Relaxed crystal structures

MnSe (F-43m), relaxed in PBE:
{"group": "F-43m", "cell": {"a": 5.803}, "sites": [["Mn", "4a", 0, 0, 0], ["Se", "4c", 0.25, 0.25, 0.25]]}

MnSe (P63/mmc), relaxed in PBE:
{"group": "P6_3/mmc", "cell": {"a": 3.787, "c": 6.171}, "sites": [["Mn", "2a", 0, 0, 0], ["Se", "2c", "1/3", "2/3", 0.25]]}

MnSe (Pnma), relaxed in PBE:
{"group": "Pnma", "cell": {"a": 5.692, "b": 3.413, "c": 5.973}, "sites": [["Mn", "4c", 0.0139, 0.25, 0.1924], ["Se", "4c", 0.2106, 0.25, 0.5781]]}

MnSe (Pm-3m), relaxed in PBE:
{"group": "Pm-3m", "cell": {"a": 3.243}, "sites": [["Mn", "1a", 0, 0, 0], ["Se", "1b", 0.5, 0.5, 0.5]]}

MnSe (P-6m2), relaxed in PBE:
{"group": "P-6m2", "cell": {"a": 3.643, "c": 3.36}, "sites": [["Mn", "1a", 0, 0, 0], ["Se", "1d", "1/3", "2/3", 0.5]]}

MnSe (P63/mmc), relaxed in PBE:
{"group": "P6_3/mmc", "cell": {"a": 3.715, "c": 12.921}, "sites": [["Mn", "2a", 0, 0, 0], ["Mn", "2b", 0, 0, 0.25], ["Se", "4f", "1/3", "2/3", 0.1209]]}
